Relaxed surfaces of Ga2O3 (Pnma)

Miller indices refer to the conventional cell with roughly a = 5.8 Å, b = 3.0 Å, c = 11.9 Å. A slab's termination, or an adsorbate's site, needn't be the most stable one. Unless it was free, the lattice is the bulk crystal's, which may come from another functional.

A (210) slab (40 Ga and 60 O atoms), relaxed in r2SCAN:
100
Lattice="8.4114 0 0 0 11.8656 0 0 0 24.454" pbc="T T F"
O 8.123 2.957 7.828
O 1.829 8.955 7.759
O 6.236 1.166 7.889
O 4.359 2.945 7.924
O 6.615 5.079 7.905
O 0.294 6.865 7.853
O 6.504 8.643 7.879
O 2.064 5.069 8.039
O 4.224 10.88 7.967
Ga 6.23 3.097 8.101
Ga 5.995 6.826 8.085
Ga 8.403 8.73 8.118
O 2.388 0.802 8.179
Ga 4.349 0.94 8.249
Ga 0.176 4.88 8.217
O 4.157 6.926 8.212
Ga 2.262 10.752 8.208
O 0.183 11.045 8.166
Ga 8.075 1.074 8.328
Ga 2.188 7.017 8.287
Ga 5.429 9.878 8.932
Ga 3.299 4.044 8.97
O 2.134 3.038 10.027
O 6.268 3.061 10.022
O 8.396 8.933 9.981
O 4.149 0.973 10.133
O 8.296 4.956 10.081
O 6.229 6.807 10.05
O 4.322 8.933 10.107
O 2.049 10.889 10.137
O 0.182 0.93 10.159
Ga 2.206 1.109 10.169
O 2.314 7.001 10.178
Ga 4.197 7.003 10.202
O 6.451 10.821 10.172
Ga 8.408 10.832 10.171
O 4.362 4.999 10.254
Ga 6.423 4.877 10.43
Ga 5.319 1.944 11.127
Ga 1.034 3.991 11.137
Ga 7.409 7.867 11.061
Ga 3.194 9.908 11.197
O 1.913 1.083 12.089
Ga 1.992 7.028 12.061
Ga 6.186 10.749 12.103
O 4.196 2.935 12.23
O 8.297 3.043 12.232
O 0.072 6.903 12.18
O 4.071 6.858 12.186
O 6.328 8.823 12.222
O 2.018 8.93 12.224
O 8.233 10.945 12.171
O 6.393 0.921 12.283
O 2.143 5.008 12.268
O 6.143 4.963 12.274
Ga 0.029 1.116 12.351
Ga 4.222 4.837 12.393
O 4.301 10.783 12.365
Ga 3.02 1.958 13.257
Ga 5.181 7.874 13.317
Ga 0.896 9.921 13.327
Ga 7.217 3.999 13.393
Ga 8.203 6.989 14.024
O 1.852 6.866 14.2
O 4.166 0.977 14.317
Ga 6.218 1.033 14.283
O 8.175 1.044 14.282
O 1.892 2.933 14.347
Ga 2.017 4.862 14.252
O 3.901 4.865 14.276
Ga 4.008 10.756 14.285
O 2.065 10.893 14.321
O 6.033 10.936 14.295
O 8.397 5.058 14.404
O 6.33 6.91 14.373
O 4.08 8.828 14.427
O 8.358 8.805 14.432
O 6.23 2.932 14.473
Ga 0.785 1.987 15.522
Ga 2.915 7.822 15.485
Ga 6.551 10.792 16.126
Ga 3.953 1.114 16.246
Ga 4.026 4.849 16.167
O 2.058 4.939 16.242
Ga 6.038 6.986 16.237
Ga 1.865 10.925 16.205
O 6.032 0.82 16.288
Ga 6.222 3.136 16.336
O 3.826 11.064 16.275
Ga 0.219 5.04 16.369
O 4.151 6.797 16.415
Ga 8.396 8.769 16.353
O 1.99 0.985 16.487
O 8.011 6.787 16.549
O 1.856 8.921 16.53
O 8.122 3.223 16.575
O 5.921 5.001 16.601
O 6.503 8.909 16.626
O 8.39 10.699 16.565
O 4.386 2.911 16.695

A (001) slab (8 Ga and 12 O atoms), relaxed in r2SCAN:
20
Lattice="3.0396 0 0 0 5.8134 0 0 0 23.9614" pbc="T T F"
O 0.76 0.939 6.981
O 0.76 3.445 6.997
Ga 2.28 2.19 7.253
Ga 0.76 5.103 7.849
O 2.28 5.113 8.91
O 2.28 2.17 9.147
Ga 0.76 2.202 10.168
Ga 2.28 5.036 10.857
O 0.76 3.824 11.004
O 0.76 0.58 11.066
O 2.28 5.233 12.895
O 2.28 1.989 12.957
Ga 0.76 0.778 13.104
Ga 2.28 3.611 13.793
O 0.76 3.644 14.815
O 0.76 0.701 15.052
Ga 2.28 0.711 16.113
Ga 0.76 3.624 16.708
O 2.28 2.368 16.964
O 2.28 4.874 16.98

A (100) slab (16 Ga and 24 O atoms), relaxed in r2SCAN:
40
Lattice="3.0396 0 0 0 11.8656 0 0 0 24.4274" pbc="T T F"
O 2.28 3.242 6.876
O 2.28 5.893 7.065
Ga 0.76 4.593 7.221
O 2.28 11.458 7.155
Ga 2.28 1.473 7.509
O 0.76 8.557 7.98
Ga 2.28 7.459 8.175
Ga 0.76 10.681 8.253
O 0.76 1.305 8.58
O 0.76 4.667 9.036
O 2.28 10.686 9.523
O 2.28 6.833 10.023
Ga 2.28 4.817 10.148
Ga 0.76 1.994 10.308
O 2.28 2.931 10.361
O 0.76 8.98 11.262
Ga 2.28 10.023 11.25
Ga 0.76 7.056 11.41
O 0.76 5.028 11.538
O 0.76 1.002 11.806
O 2.28 6.935 12.622
O 2.28 10.961 12.889
Ga 2.28 1.123 13.017
O 2.28 3.047 13.165
Ga 0.76 4.09 13.177
Ga 2.28 7.927 14.12
O 0.76 8.864 14.067
Ga 0.76 10.75 14.279
O 0.76 0.9 14.404
O 0.76 4.753 14.904
O 2.28 10.6 15.392
O 2.28 7.238 15.848
Ga 2.28 4.749 16.175
Ga 0.76 1.526 16.253
O 2.28 2.624 16.447
Ga 0.76 7.406 16.919
Ga 2.28 10.526 17.206
O 0.76 5.525 17.272
O 0.76 11.826 17.362
O 0.76 9.175 17.551

A (111) slab (32 Ga and 48 O atoms), relaxed in r2SCAN:
80
Lattice="6.56 0 0 1.4084 12.1675 0 0 0 24.3708" pbc="T T F"
O 0.946 5.796 7.031
O 5.251 3.817 7.099
O 3.403 1.376 7.457
O 2.903 11.686 7.647
Ga 2.232 4.857 7.732
O 7.33 9.69 7.695
Ga 5.851 5.386 7.792
Ga 4.839 2.331 8.028
O 5.484 7.285 8.117
Ga 1.74 1.423 8.205
Ga 4.347 10.934 8.339
Ga 7.683 11.345 8.344
O 6.332 1.151 8.438
O 3.701 5.514 8.526
O 1.6 3.342 8.558
Ga 6.983 8.261 8.724
Ga 3.794 7.43 8.968
O 3.706 9.359 9.125
O 5.835 11.431 9.156
O 1.908 7.344 9.47
O 6.107 5.06 9.698
O 4.268 2.906 9.791
O 2.072 0.919 10.061
Ga 0.939 3.975 10.18
Ga 4.32 4.737 10.34
O 1.587 11.1 10.298
O 6.28 8.87 10.422
O 4.154 6.809 10.775
Ga 2.963 9.905 10.753
Ga 3.594 1.607 10.875
Ga 6.213 10.722 10.909
Ga 0.397 0.799 10.952
O 2.381 4.818 11.032
O 6.792 2.67 11.248
Ga 2.19 6.802 11.358
O 5.004 0.521 11.492
Ga 5.653 7.592 11.571
O 4.397 10.673 11.621
O 2.276 8.674 11.916
O 7.03 6.547 12.146
O 4.682 4.428 12.224
O 2.875 2.301 12.455
O 0.754 0.302 12.75
Ga 6.058 3.383 12.8
O 6.708 10.454 12.879
Ga 2.962 4.173 13.013
O 4.92 8.305 13.122
O 2.77 6.157 13.339
Ga 4.755 10.176 13.419
Ga 5.499 0.253 13.461
Ga 1.558 9.368 13.496
Ga 2.189 1.07 13.617
O 0.998 4.166 13.596
O 5.431 2.105 13.949
Ga 0.832 6.238 14.031
O 4.973 12.043 14.073
Ga 4.213 7 14.19
O 3.08 10.056 14.31
O 7.444 8.069 14.58
O 5.605 5.915 14.673
O 3.243 3.631 14.901
O 1.445 1.616 15.245
O 7.285 11.711 15.215
Ga 1.358 3.544 15.403
Ga 4.729 2.714 15.647
O 1.451 5.461 15.845
O 3.551 7.633 15.813
O 5.38 9.824 15.933
Ga 0.805 0.041 16.032
Ga 5.437 11.797 16.026
Ga 3.412 9.552 16.166
O 6.227 3.69 16.254
Ga 6.872 8.644 16.343
Ga 5.861 5.589 16.578
Ga 2.92 6.118 16.639
O 4.382 1.285 16.676
O 3.657 11.457 16.724
O 1.749 9.599 16.913
O 4.206 5.179 17.34
O 6.46 7.158 17.272

A (110) slab (32 Ga and 48 O atoms), relaxed in r2SCAN:
80
Lattice="6.56 0 0 0 11.8656 0 0 0 25.5333" pbc="T T F"
O 3.521 0.895 7.012
O 1.334 2.879 7.518
O 1.519 11.072 7.645
Ga 1.848 1.18 7.799
Ga 4.819 1.627 7.921
O 6.102 8.946 8.149
O 6.335 0.801 8.443
O 6.043 5.086 8.453
Ga 2.891 10.367 8.537
Ga 6.357 10.686 8.498
Ga 0.895 4.026 8.829
O 4.218 2.92 9.075
O 4.052 6.842 9.075
O 4.45 10.948 9.141
Ga 4.409 4.926 9.217
Ga 5.598 7.831 9.463
O 2.263 9.009 9.625
O 2.16 0.931 9.725
O 2.372 5.009 9.658
Ga 2.33 7.025 9.819
O 0.301 2.99 10.349
O 0.5 7.064 10.391
O 0.196 10.934 10.421
Ga 0.379 1.096 10.489
Ga 3.547 1.892 10.481
O 4.899 8.829 10.978
O 4.67 4.902 11.104
Ga 1.6 9.916 11.125
Ga 4.811 10.752 11.061
O 4.986 0.906 11.169
Ga 6.155 4.001 11.691
O 2.744 6.843 11.723
O 2.807 2.896 11.813
Ga 2.9 4.812 11.811
O 3.039 10.816 11.816
Ga 0.764 7.006 12.333
Ga 4.223 7.82 12.341
O 0.731 0.975 12.395
O 0.986 5.006 12.443
O 0.869 8.922 12.464
O 5.45 2.989 13.069
O 5.589 6.907 13.138
O 5.333 10.938 13.09
Ga 5.556 1.073 13.2
Ga 2.096 1.887 13.192
O 3.28 4.883 13.718
O 3.512 8.828 13.72
Ga 3.419 10.744 13.722
O 3.575 0.91 13.81
Ga 0.164 9.934 13.843
Ga 4.719 3.983 14.408
O 1.333 6.839 14.365
O 1.65 10.835 14.43
Ga 1.508 4.819 14.472
O 1.42 2.896 14.555
Ga 5.94 7.028 15.044
O 5.819 1.131 15.142
O 6.123 5.001 15.113
Ga 2.773 7.825 15.052
O 6.018 8.923 15.185
Ga 3.989 1.092 15.715
O 4.159 6.864 15.809
O 4.056 3.076 15.908
O 3.947 10.941 15.876
Ga 0.721 1.898 16.07
Ga 1.91 10.858 16.317
O 1.869 5.015 16.392
O 2.267 0.909 16.459
O 2.101 8.853 16.458
Ga 5.424 9.959 16.705
Ga 3.428 4.434 16.996
Ga 6.522 4.753 17.035
O 6.544 6.734 17.09
O 0.276 11.019 17.081
O 0.217 3.013 17.384
Ga 1.5 7.56 17.612
Ga 4.471 7.113 17.734
O 4.8 5.139 17.888
O 4.985 8.812 18.015
O 2.798 6.828 18.521

A (112) slab (40 Ga and 60 O atoms), relaxed in r2SCAN:
100
Lattice="6.56 0 0 2.8167 13.0313 0 0 0 26.1724" pbc="T T F"
O 8.085 9.941 6.956
O 3.82 11.946 6.997
O 2.72 1.227 7.474
O 6.669 5.047 7.702
Ga 3.098 10.473 7.722
O 4.784 2.601 7.862
Ga 6.572 10.044 7.886
O 2.168 7.198 7.992
Ga 1.202 0.313 8.077
Ga 4.35 0.621 8.077
O 4.752 9.483 8.157
Ga 3.007 2.86 8.515
O 6.481 11.847 8.504
Ga 6.21 3.558 8.57
Ga 3.579 6.355 8.562
Ga 7.131 6.526 8.642
O 5.967 0.355 8.793
O 1.163 2.517 9.038
O 3.052 4.66 9.11
O 5.194 6.793 9.215
O 6.917 8.739 9.36
O 2.553 10.718 9.581
Ga 5.032 8.635 9.932
O 4.371 12.952 9.987
O 3.495 1.856 10.137
Ga 5.834 11.839 10.22
O 5.573 3.954 10.323
Ga 8.413 9.22 10.357
O 7.468 6.043 10.481
Ga 9.03 12.423 10.456
O 3.282 8.082 10.647
Ga 2.341 4.944 10.827
Ga 1.661 1.717 10.86
O 5.116 10.289 10.917
Ga 4.938 2.448 11.147
Ga 5.742 5.618 11.23
O 7.273 12.261 11.245
O 6.347 1.264 11.436
O 1.669 3.471 11.665
O 3.797 5.532 11.826
O 5.551 7.496 11.823
O 7.729 9.574 12.05
O 3 11.797 12.33
Ga 3.639 7.405 12.468
O 2.099 0.827 12.551
Ga 4.429 10.627 12.594
O 4.246 2.811 12.82
Ga 6.996 8.09 12.836
Ga 7.646 11.334 12.893
O 6.098 4.937 13.002
O 1.87 6.981 13.17
Ga 0.322 0.584 13.279
Ga 0.973 3.828 13.337
O 3.723 9.106 13.352
Ga 3.539 1.29 13.578
O 5.87 11.091 13.621
Ga 4.329 4.513 13.705
O 4.968 0.121 13.843
O 6.8 2.344 14.122
O 2.417 4.421 14.349
O 4.171 6.385 14.346
O 6.299 8.447 14.508
O 8.181 10.654 14.736
Ga 2.226 6.3 14.943
O 3.512 12.688 14.927
Ga 3.031 9.47 15.026
O 2.852 1.629 15.256
Ga 5.627 6.974 15.345
Ga 6.307 10.2 15.313
O 4.686 3.836 15.525
O 7.061 5.875 15.691
Ga 8.315 12.526 15.717
Ga 6.116 2.697 15.815
O 2.396 7.964 15.85
Ga 2.135 0.079 15.952
O 4.473 10.062 16.035
Ga 2.936 3.282 16.24
O 6.414 11.997 16.185
O 5.415 1.2 16.591
O 1.052 3.179 16.813
O 2.774 5.125 16.957
O 4.916 7.258 17.063
O 6.805 9.4 17.135
O 8.562 11.563 17.379
Ga 7.397 5.392 17.53
Ga 4.389 5.563 17.611
Ga 8.318 8.359 17.603
O 1.487 0.071 17.669
Ga 4.962 9.058 17.657
O 3.216 2.434 18.016
Ga 3.618 11.297 18.096
Ga 6.767 11.605 18.096
O 5.8 4.72 18.181
Ga 1.397 1.874 18.286
O 3.185 9.317 18.31
Ga 4.87 1.445 18.45
O 7.859 6.87 18.47
O 5.248 10.691 18.698
O 6.443 1.977 19.216
O 6.965 13.003 19.176
